Relaxed surfaces of Zr2CdC (P63/mmc)

Miller indices refer to the conventional cell with roughly a = 3.4 Å, c = 14.9 Å. A slab's termination, or an adsorbate's site, needn't be the most stable one. Unless it was free, the lattice is the bulk crystal's, which may come from another functional.

A (0001) slab (2 C, 2 Cd and 4 Zr atoms), relaxed in r2SCAN with the first 4 atoms held:
8
Lattice="3.3318 0 0 -1.6659 2.8855 0 0 0 27.7221" pbc="T T F"
Zr 0 1.924 6.267
C 0 0 7.506
Zr 1.666 0.962 8.765
Cd 0 1.924 11.326
Zr 1.666 0.962 13.9
C 0 0 15.147
Zr 0 1.924 16.412
Cd 1.666 0.962 18.886

A (0001) slab with F added as an adsorbate (8 C, 8 Cd, 1 F and 16 Zr atoms), relaxed in r2SCAN with the first 16 atoms held:
33
Lattice="6.6637 0 0 -3.3318 5.7709 0 0 0 27.7221" pbc="T T F"
Cd 1.666 0.962 6.333
Cd 4.998 0.962 6.333
Cd 0 3.847 6.333
Cd 3.332 3.847 6.333
Zr 0 1.924 8.812
Zr 3.332 1.924 8.812
Zr -1.666 4.809 8.812
Zr 1.666 4.809 8.812
C 0 0 10.073
C 3.332 0 10.073
C -1.666 2.885 10.073
C 1.666 2.885 10.073
Zr 1.666 0.962 11.326
Zr 4.998 0.962 11.326
Zr 0 3.847 11.326
Zr 3.332 3.847 11.326
Cd -0.003 1.922 13.891
Cd 3.335 1.922 13.891
Cd -1.666 4.809 13.898
Cd 1.666 4.813 13.891
Zr 1.666 0.979 16.445
Zr 4.998 0.962 16.432
Zr 0.015 3.839 16.445
Zr 3.317 3.839 16.445
C 3.343 0.006 17.709
C 6.653 0.006 17.709
C 1.666 2.885 17.71
C 4.998 2.873 17.709
Zr -1.666 4.809 18.899
Zr -0.007 1.92 18.967
Zr 3.339 1.92 18.967
Zr 1.666 4.817 18.967
F 4.998 0.962 20.226

A (0001) slab with F added as an adsorbate (8 C, 8 Cd, 1 F and 16 Zr atoms), relaxed in r2SCAN with the first 16 atoms held:
33
Lattice="6.6637 0 0 -3.3318 5.7709 0 0 0 27.7221" pbc="T T F"
Cd 1.666 0.962 6.333
Cd 4.998 0.962 6.333
Cd 0 3.847 6.333
Cd 3.332 3.847 6.333
Zr 0 1.924 8.812
Zr 3.332 1.924 8.812
Zr -1.666 4.809 8.812
Zr 1.666 4.809 8.812
C 0 0 10.073
C 3.332 0 10.073
C -1.666 2.885 10.073
C 1.666 2.885 10.073
Zr 1.666 0.962 11.326
Zr 4.998 0.962 11.326
Zr 0 3.847 11.326
Zr 3.332 3.847 11.326
Cd 0 1.947 13.896
Cd 3.332 1.924 13.882
Cd -1.646 4.797 13.896
Cd 1.646 4.797 13.896
Zr 1.668 0.963 16.44
Zr 4.996 0.963 16.44
Zr 3.332 3.845 16.44
Zr 0 3.847 16.496
C 0 0 17.615
C 3.332 0.006 17.713
C 1.671 2.883 17.713
C 4.993 2.883 17.713
Zr 3.332 1.924 18.897
Zr 0 1.889 18.984
Zr -1.696 4.827 18.984
Zr 1.696 4.827 18.984
F 0 0 20.296
